Relaxed point defects in LiTi2N3 (Immm)

Each is one defect in a periodic cell, named by the atoms that it adds and removes. Nearby atoms may have rearranged, and its site needn't be the most stable one. Unless it was free, the lattice is the bulk crystal's, which may come from another functional.

One N vacancy (Li16N47Ti32), relaxed in r2SCAN:
95
Lattice="5.9521 0 -8.2371 -5.9521 -9.0911 0 -11.9043 -18.1822 -16.4742" pbc="T T T"
Li -10.314 -22.606 -22.652
N -8.934 -21.063 -22.652
Ti -7.412 -19.669 -22.652
N -13.362 -25.563 -20.626
N -10.435 -22.729 -20.606
Ti -8.917 -21.242 -20.597
N -7.443 -19.864 -20.591
Li -8.932 -18.212 -20.588
Li -5.952 -18.136 -20.596
Ti -11.904 -24.175 -20.411
Li -10.384 -22.694 -18.522
N -8.928 -21.052 -18.533
N -11.904 -21.045 -18.536
Ti -10.425 -19.669 -18.536
Ti -7.432 -19.669 -18.531
N -8.928 -18.173 -18.533
Ti -7.46 -16.725 -18.495
N -5.952 -15.297 -18.526
Ti -14.907 -24.216 -16.467
N -13.39 -22.723 -16.472
Ti -11.904 -21.25 -16.478
N -10.413 -19.864 -16.476
Li -8.924 -18.212 -16.479
N -7.44 -16.499 -16.476
Ti -5.952 -15.088 -16.467
N -4.466 -13.631 -16.472
Ti -2.987 -12.15 -16.469
N -1.491 -10.764 -16.469
N -16.398 -25.563 -16.441
Li -13.388 -22.71 -14.415
N -11.904 -21.063 -14.415
Ti -10.445 -19.669 -14.415
N -11.904 -18.193 -14.415
N -8.947 -18.179 -14.415
Ti -10.325 -16.796 -14.415
Ti -7.414 -16.689 -14.415
N -8.953 -15.322 -14.415
N -5.952 -15.3 -14.415
Li -4.468 -13.619 -14.415
N -2.971 -11.971 -14.415
Ti -1.491 -10.57 -14.415
N 0 -9.078 -14.415
N -10.446 -16.472 -12.389
N -7.44 -16.499 -12.353
Ti -8.955 -15.125 -12.363
Ti -5.952 -15.088 -12.363
N -7.438 -13.631 -12.357
N -4.466 -13.631 -12.357
Ti -5.952 -12.159 -12.352
Ti -2.987 -12.15 -12.36
N -4.461 -10.772 -12.354
N -1.491 -10.764 -12.361
Li -2.972 -9.121 -12.351
N -11.904 -18.185 -10.294
Ti -10.396 -16.725 -10.258
N -8.928 -15.321 -10.296
Li -7.472 -13.603 -10.308
Li -4.432 -13.603 -10.308
N -5.952 -11.953 -10.293
N -2.976 -11.961 -10.296
Ti -4.472 -10.578 -10.294
Ti -1.48 -10.578 -10.299
N -2.976 -9.082 -10.296
Ti -1.508 -7.634 -10.335
N 0 -6.206 -10.304
Ti 0 -5.993 -8.419
N -10.417 -16.499 -8.239
Ti -8.901 -15.125 -8.23
N -7.422 -13.638 -8.223
Ti -5.952 -12.155 -8.225
N -4.461 -10.764 -8.232
Li -5.952 -9.1 -8.235
Li -2.98 -9.121 -8.241
Li 0 -9.045 -8.234
N -1.458 -7.381 -8.204
N 1.469 -4.547 -8.223
Ti 2.987 -3.059 -8.232
N 4.461 -1.681 -8.238
Li -7.542 -13.515 -6.178
N -5.952 -11.958 -6.178
Ti -4.461 -10.57 -6.178
N -2.957 -9.088 -6.178
Ti -1.579 -7.705 -6.178
Ti -4.49 -7.598 -6.178
N -2.951 -6.231 -6.178
Li -5.952 -9.1 -4.121
N -4.464 -7.408 -4.116
Ti -2.949 -6.034 -4.126
N -1.469 -4.547 -4.132
Ti 0 -3.064 -4.13
N 1.491 -1.673 -4.124
N -5.952 -9.094 -2.061
Ti -4.444 -7.634 -2.098
N -2.976 -6.23 -2.059
Li -1.52 -4.512 -2.048
